Relaxed structures from a DFT study of these cases:
- an O vacancy near the interface of amorphous Al2O3 on amorphous InGaZnO4
- an O vacancy with added F near the interface of amorphous Al2O3 on amorphous InGaZnO4

They can include metastable forms and reference structures, such as a clean host or a free molecule. Learned potentials proposed many of the starting structures, and made any amorphous part.

A periodic cell (Al52Ga20In20O158Zn20), relaxed in r2SCAN:
270
Lattice="11 0 0 0 11 0 0 0 25.6374" pbc="T T T"
O 7.578 9.483 0.236
Ga 8.275 3.751 0.34
O 0.261 9.915 0.253
In 2.565 3.945 0.491
O 5.699 7.189 0.647
Zn 6.914 0.235 0.688
Zn 3.546 0.522 0.699
Ga 5.691 5.304 1.101
O 8.971 5.322 1.095
In 10.952 6.125 1.141
In 3.576 7.515 1.087
O 1.384 7.709 1.128
In 9.408 9.074 1.08
O 5.885 3.209 1.192
O 3.835 5.387 1.311
O 3.087 2.197 1.63
O 9.067 2.652 1.619
Zn 10.971 2.89 1.622
O 3.351 9.785 1.592
O 0.403 0.972 1.743
Zn 1.476 9.629 1.843
O 0.935 4.461 2.159
O 5.8 0.273 2.328
O 9.675 7.516 2.536
O 8.831 10.556 2.541
Ga 5.832 2.09 2.59
O 6.414 5.554 2.873
Zn 8.469 5.793 2.962
Ga 10.407 0.295 3.13
O 4.348 7.698 3.092
Ga 2.878 2.016 3.432
Zn 8.88 2.834 3.54
O 0.437 9.712 3.501
In 4.329 9.877 3.476
O 1.12 6.707 3.689
O 7.184 2.034 3.847
O 4.628 2.67 3.896
Zn 5.032 4.681 4.004
Ga 1.368 4.861 3.953
Ga 10.785 7.949 3.962
O 2.94 0.344 4.134
In 7.473 10.909 4.244
O 1.653 2.994 4.34
O 9.357 4.53 4.253
Zn 2.933 7.112 4.297
In 6.086 7.331 4.309
O 10.117 1.441 4.536
O 6.087 9.398 4.46
O 3.238 5.173 4.555
O 7.973 6.906 5.031
Zn 1.648 10.164 5.026
O 3.027 8.832 5.14
Ga 5.752 2.395 5.523
O 6.213 4.203 5.541
Zn 0.132 2.908 5.645
O 8.827 10.089 5.641
O 10.716 8.097 5.754
O 0.861 4.882 5.869
O 6.667 0.906 6.025
In 8.305 4.989 5.97
O 5.094 6.805 6.122
In 2.805 4.03 6.356
O 4.152 2.31 6.564
In 9.841 0.518 6.714
Zn 0.341 6.513 6.727
In 8.752 8.231 6.672
O 0.916 10.732 6.735
In 3.957 8.297 6.951
Zn 2.765 0.903 7.078
O 9.736 2.624 7.064
O 1.509 2.518 7.161
O 4.214 10.392 7.332
Zn 5.668 5.383 7.386
O 9.458 6.255 7.378
O 1.833 7.636 7.59
O 7.446 4.449 7.811
O 7.048 8.802 7.824
In 6.429 10.834 7.764
Ga 0.877 9.237 7.857
O 4.002 4.502 8.01
O 8.472 0.415 8.371
In 8.088 2.577 8.537
Ga 4.397 2.716 8.526
O 10.169 8.908 8.464
O 6.068 1.905 8.639
In 0.28 3.078 8.783
Zn 8.557 5.548 9.021
O 3.33 1.176 9.088
O 4.233 8.322 9.077
Ga 3.897 10.217 9.227
O 5.941 6.104 9.281
O 1.979 9.746 9.33
O 10.953 1.099 9.409
O 9.492 3.868 9.641
Zn 2.284 7.582 9.571
In 6.335 8.146 9.678
O 5.674 10.444 9.9
Zn 1.648 0.535 10.021
O 1.729 3.904 10.014
Ga 10.015 7.936 10.057
O 8.344 7.09 10.218
In 9.382 0.204 10.394
O 4.555 3.405 10.38
Ga 4.722 5.274 10.354
O 0.507 6.935 10.363
Zn 6.025 1.413 10.574
O 7.964 1.746 10.65
O 3.218 6.388 10.774
Ga 2.902 3.002 11.208
O 9.784 9.369 11.255
O 2.194 1.374 11.644
In 1.257 5.346 11.59
In 9.196 3.065 11.689
O 3.417 9.343 11.825
O 5.451 5.915 12.03
Zn 7.524 6.364 11.979
Ga 4.253 7.505 11.972
O 5.923 8.479 11.951
O 5.195 1.276 12.284
O 0.048 3.627 12.253
Zn 5.042 10.357 12.306
O 10.088 1.022 12.448
O 8.101 4.631 12.447
O 2.867 4.2 12.583
Ga 0.899 1.22 12.91
Ga 9.819 8.915 13.054
O 8.287 7.805 13.207
Ga 2.309 9.087 13.298
O 0.568 8.258 13.369
Zn 4.384 4.921 13.47
O 3.305 7.323 13.512
O 0.594 5.61 13.594
Ga 5.949 2.053 13.732
O 7.81 2.215 13.768
Ga 6.676 8.486 13.783
O 1.481 10.72 13.831
Al 0.114 3.979 14.046
O 5.897 3.858 14.143
Al 7.782 4.102 14.105
O 6.267 10.255 14.051
O 0.761 2.315 14.348
O 9.502 10.023 14.489
Al 0.64 6.974 14.619
In 9.379 1.151 14.704
O 9.478 3.845 14.779
O 7.475 5.576 15.115
O 3.043 9.209 15.116
O 5.676 7.774 15.215
Al 3.691 7.491 15.33
O 5.293 1.423 15.388
O 4.189 5.669 15.423
O 10.147 7.313 15.47
Al 1.839 10.408 15.576
O 1.984 6.73 15.7
Al 6.192 10.929 15.678
O 3.012 3.333 15.8
O 0.687 4.223 15.947
Al 9.764 9.018 15.942
Al 5.876 5.43 15.967
Al 1.347 2.452 16.087
Al 2.44 5.01 16.073
Al 8.638 6.515 16.122
O 7.847 0.327 16.201
O 2.174 0.916 16.322
Al 4.459 2.604 16.448
O 8.16 8.305 16.37
O 0.384 9.673 16.375
O 10.482 1.89 16.529
Al 9.863 3.743 16.617
O 5.575 3.935 16.949
Al 6.458 8.211 16.908
O 5.544 9.86 16.939
O 8.222 3.007 17.015
O 9.311 5.364 17.239
O 6.591 6.423 17.312
O 3.909 7.661 17.315
Al 8.092 1.337 17.592
O 2.66 10.085 17.808
O 4.133 1.749 17.948
O 2.377 5.191 17.853
Al 4.156 9.292 17.888
Al 6.886 3.513 18.028
O 1.517 2.547 18.056
Al 0.9 9.531 18.097
Al 2.518 0.94 18.198
Al 2.66 6.852 18.328
O 6.602 1.79 18.431
O 10.364 3.558 18.49
O 1.229 7.842 18.503
Al 10.855 1.804 18.612
O 10.149 9.107 18.647
O 6.639 8.416 18.725
O 0.796 0.194 18.819
O 9.269 0.845 18.781
Al 1.15 4.241 18.783
Al 7.118 6.642 19.054
Al 9.391 5.017 19.154
O 7.349 4.649 19.284
O 8.859 6.782 19.321
Al 10.579 7.445 19.339
O 0.176 5.685 19.447
Al 5.053 1.583 19.473
O 4.476 9.246 19.706
Al 9.417 10.323 19.68
O 3.395 6.68 19.946
O 3.255 0.781 20
Al 6.304 9.652 19.981
O 5.899 6.346 20.345
O 0.412 1.93 20.425
O 2.023 4.068 20.366
O 5.818 0.348 20.528
O 7.957 9.957 20.487
O 5.752 2.865 20.604
Al 0.895 0.214 20.705
Al 4.745 7.646 20.793
O 1.853 9.652 20.787
Al 6.046 4.642 20.896
O 9.531 4.621 20.911
Al 3.526 10.262 20.953
Al 2.867 5.436 21.083
O 10.862 7.61 21.079
O 10.317 10.516 21.14
Al 1.301 2.925 21.514
O 6.13 8.697 21.546
Al 10.882 5.769 21.564
Al 6.583 1.632 21.784
O 4.311 4.66 21.772
Al 1.469 8.136 21.786
O 1.653 6.284 22.025
O 3.516 8.287 22.001
Al 7.585 9.551 22.174
O 8.21 2.332 22.271
Al 8.79 4.198 22.424
O 7.095 4.84 22.372
O 1.031 0.459 22.507
O 2.686 2.447 22.571
O 0.364 3.933 22.57
O 3.89 10.91 22.665
O 6.918 0.061 22.912
Al 4.144 3.348 22.945
Al 10.572 10.272 22.894
O 9.727 5.91 23.018
O 9.045 9.082 23.044
O 5.569 2.3 23.144
Al 2.494 0.826 23.299
O 0.727 8.888 23.303
O 5.013 6.532 23.581
Al 4.113 7.984 23.635
Al 9.284 7.431 23.749
Al 5.333 10.862 23.727
Al 6.535 5.792 23.757
Al 8.718 1.76 23.887
O 10.005 0.554 24.185
O 9.293 3.546 24.222
O 7.572 7.182 24.198
Al 0.097 3.941 24.28
O 5.343 9.165 24.27
O 4.088 3.488 24.709
O 2.806 8.073 24.769
O 2.155 0.501 24.957
Al 5.707 2.62 25.044
Al 1.024 8.401 25.027
O 6.679 4.628 25.125
O 5.173 0.8 25.235
O 7.49 1.929 25.176
O 1 5.144 25.177
O 10.263 7.642 25.224
Al 6.547 8.241 25.205
O 0.585 2.58 25.321
Al 0.452 0.748 25.512
